Relaxed point defects in Mn4Fe3Ga2 (P-1)

Each is one defect in a periodic cell, named by the atoms that it adds and removes. Nearby atoms may have rearranged, and its site needn't be the most stable one. Unless it was free, the lattice is the bulk crystal's, which may come from another functional.

One Mn vacancy (Fe24Ga16Mn31, net moment 3.9 μB), relaxed in r2SCAN:
71
Lattice="3.8273 7.4636 6.2081 -5.7881 5.4324 -6.9556 -10.5574 -0.8143 0.7847" pbc="T T T"
Fe -4.641 4.647 -5.106
Mn -7.364 4.399 -4.789
Fe -9.919 4.225 -4.729
Mn -12.638 3.997 -4.41
Ga -6.216 6.697 -4.333
Mn -8.912 6.59 -4.026
Ga -11.585 6.304 -3.943
Fe -5.262 8.949 -3.72
Fe -4.127 2.698 -3.444
Fe -10.564 8.572 -3.326
Fe -9.4 2.277 -3.066
Ga -3.158 4.982 -2.861
Mn -5.786 4.655 -2.735
Ga -8.43 4.548 -2.429
Mn -11.067 4.269 -2.349
Fe -4.79 7.035 -2.079
Mn -7.331 6.858 -1.976
Ga -3.635 9.301 -1.735
Mn -12.637 6.45 -1.62
Fe -10.075 6.625 -1.641
Ga -8.918 8.895 -1.335
Mn -6.256 9.211 -1.32
Ga -5.296 2.655 -1.155
Mn -2.632 2.975 -1.137
Mn -2.497 11.699 -1.009
Mn -11.534 8.799 -0.917
Ga -10.584 2.246 -0.788
Fe -5.082 11.61 -0.816
Mn -7.924 2.555 -0.705
Fe -1.464 5.358 -0.647
Mn -7.789 11.289 -0.623
Mn -4.161 5.044 -0.465
Fe -10.367 11.217 -0.399
Fe -6.745 4.949 -0.255
Mn -9.447 4.621 -0.044
Mn -3.071 7.426 0.059
Fe -5.771 7.117 0.25
Fe -2.137 0.879 0.454
Mn -8.359 7.017 0.463
Mn -4.728 0.786 0.658
Fe -11.051 6.71 0.655
Mn -4.603 9.509 0.744
Fe -7.402 0.472 0.827
Ga -1.952 9.81 0.785
Mn -0.949 3.259 0.923
Mn -9.996 0.381 1.019
Mn -9.887 9.114 1.153
Ga -7.22 9.405 1.158
Mn -6.245 2.862 1.321
Ga -3.581 3.166 1.346
Fe -2.45 5.438 1.649
Mn 0.104 5.606 1.587
Ga -8.836 2.67 1.804
Fe -7.737 5.017 2.037
Mn -5.188 5.211 1.972
Ga -4.101 7.517 2.442
Mn -1.468 7.803 2.354
Mn -6.749 7.392 2.737
Ga -9.382 7.106 2.844
Fe -3.138 9.785 3.089
Fe -1.927 3.496 3.327
Fe -8.415 9.385 3.445
Fe -7.223 3.065 3.724
Mn 1.683 5.881 3.66
Mn -3.595 5.478 4.042
Ga -0.966 5.772 3.952
Ga -6.243 5.356 4.342
Mn 0.126 8.084 4.425
Fe -2.605 7.846 4.745
Mn -5.149 7.668 4.809
Fe -7.886 7.432 5.133

One Fe vacancy (Fe23Ga16Mn32, net moment 3 μB), relaxed in r2SCAN:
71
Lattice="3.8273 7.4636 6.2081 -5.7881 5.4324 -6.9556 -10.5574 -0.8143 0.7847" pbc="T T T"
Fe -4.627 4.643 -5.105
Mn -7.36 4.399 -4.796
Fe -9.9 4.221 -4.716
Mn -12.642 4.005 -4.387
Ga -6.276 6.693 -4.315
Mn -8.913 6.598 -4.019
Ga -11.524 6.297 -3.907
Fe -5.373 8.956 -3.666
Mn -14.177 6.248 -3.608
Fe -4.129 2.692 -3.42
Fe -10.564 8.57 -3.304
Fe -9.403 2.269 -3.03
Ga -3.152 4.968 -2.822
Mn -5.784 4.665 -2.713
Ga -8.425 4.555 -2.421
Mn -11.055 4.256 -2.323
Mn -7.333 6.879 -1.957
Fe -4.795 7.029 -2.015
Ga -3.622 9.289 -1.797
Mn -12.606 6.441 -1.56
Fe -10.08 6.64 -1.631
Ga -8.925 8.907 -1.33
Mn -6.26 9.22 -1.287
Ga -5.324 2.669 -1.108
Mn -2.66 2.971 -1.116
Mn -2.511 11.676 -1.036
Mn -11.533 8.784 -0.882
Fe -5.096 11.606 -0.814
Ga -10.595 2.246 -0.734
Mn -7.941 2.561 -0.696
Fe -1.473 5.356 -0.628
Mn -7.797 11.293 -0.611
Mn -4.167 5.058 -0.444
Fe -10.378 11.194 -0.417
Fe -6.743 4.963 -0.239
Mn -9.446 4.653 -0.039
Mn -3.082 7.45 0.066
Fe -5.781 7.133 0.28
Fe -2.162 0.871 0.452
Mn -8.367 7.047 0.466
Mn -4.75 0.782 0.669
Fe -11.06 6.714 0.681
Mn -4.603 9.514 0.755
Ga -1.948 9.834 0.804
Fe -7.448 0.474 0.86
Mn -1.025 3.26 0.951
Mn -10.025 0.371 1.05
Mn -9.884 9.116 1.164
Ga -7.222 9.418 1.195
Mn -6.322 2.87 1.44
Ga -3.647 3.17 1.356
Mn 0.057 5.616 1.6
Fe -2.48 5.449 1.662
Ga -8.927 2.798 1.808
Fe -7.733 5.044 2.021
Mn -5.186 5.222 1.984
Mn -1.495 7.813 2.369
Ga -4.117 7.528 2.461
Mn -6.77 7.376 2.762
Ga -9.409 7.109 2.857
Fe -3.135 9.8 3.098
Fe -1.981 3.514 3.324
Fe -8.413 9.38 3.48
Mn 1.659 5.85 3.634
Ga -0.993 5.778 3.964
Mn -3.625 5.486 4.055
Ga -6.283 5.234 4.312
Mn 0.095 8.087 4.44
Mn -5.192 7.65 4.826
Fe -2.64 7.854 4.768
Fe -7.911 7.422 5.144

One Ga vacancy (Fe24Ga15Mn32, net moment 0.2 μB), relaxed in r2SCAN:
71
Lattice="3.8273 7.4636 6.2081 -5.7881 5.4324 -6.9556 -10.5574 -0.8143 0.7847" pbc="T T T"
Fe -4.626 4.619 -5.104
Mn -7.343 4.457 -4.793
Fe -9.902 4.24 -4.693
Mn -12.648 3.992 -4.37
Ga -6.274 6.846 -4.369
Mn -8.909 6.634 -4.019
Ga -11.562 6.307 -3.914
Mn -14.214 6.181 -3.64
Fe -5.272 9.025 -3.6
Fe -4.128 2.696 -3.449
Fe -10.58 8.583 -3.33
Fe -9.419 2.28 -2.994
Ga -3.158 4.969 -2.803
Mn -5.779 4.719 -2.74
Ga -8.425 4.571 -2.429
Mn -11.065 4.258 -2.295
Mn -7.325 6.894 -1.972
Fe -4.778 7.059 -2.021
Ga -3.622 9.318 -1.677
Mn -12.618 6.453 -1.551
Fe -10.073 6.649 -1.644
Ga -8.919 8.914 -1.335
Mn -6.261 9.235 -1.28
Ga -5.321 2.693 -1.153
Mn -2.658 2.984 -1.121
Mn -2.531 11.683 -1.022
Mn -11.53 8.797 -0.916
Fe -5.102 11.626 -0.795
Mn -7.948 2.584 -0.684
Ga -10.603 2.277 -0.607
Fe -1.454 5.298 -0.584
Mn -7.801 11.306 -0.599
Mn -4.175 5.062 -0.432
Fe -10.388 11.183 -0.417
Fe -6.765 4.967 -0.239
Mn -9.449 4.678 -0.04
Mn -3.074 7.432 0.098
Fe -5.774 7.134 0.272
Fe -2.165 0.909 0.436
Mn -8.352 7.041 0.471
Mn -4.741 0.808 0.666
Fe -11.049 6.689 0.675
Fe -7.429 0.439 0.847
Mn -4.606 9.537 0.788
Ga -1.949 9.823 0.776
Mn -10.033 0.296 1.04
Mn -9.879 9.099 1.157
Ga -7.224 9.429 1.202
Mn -6.3 2.856 1.342
Ga -3.562 3.206 1.341
Mn 0.03 5.553 1.606
Mn -9.085 2.604 1.717
Fe -2.521 5.471 1.671
Mn -5.232 5.213 1.986
Fe -7.821 4.975 2.052
Mn -1.499 7.809 2.362
Ga -4.135 7.538 2.474
Ga -9.413 7.104 2.848
Mn -6.781 7.392 2.758
Fe -3.142 9.823 3.072
Fe -1.919 3.536 3.299
Fe -8.403 9.39 3.506
Fe -7.279 3.097 3.711
Mn 1.65 5.902 3.681
Ga -0.997 5.788 3.972
Mn -3.618 5.498 4.063
Ga -6.262 5.362 4.352
Mn 0.1 8.102 4.432
Mn -5.185 7.686 4.836
Fe -2.637 7.879 4.761
Fe -7.9 7.466 5.16
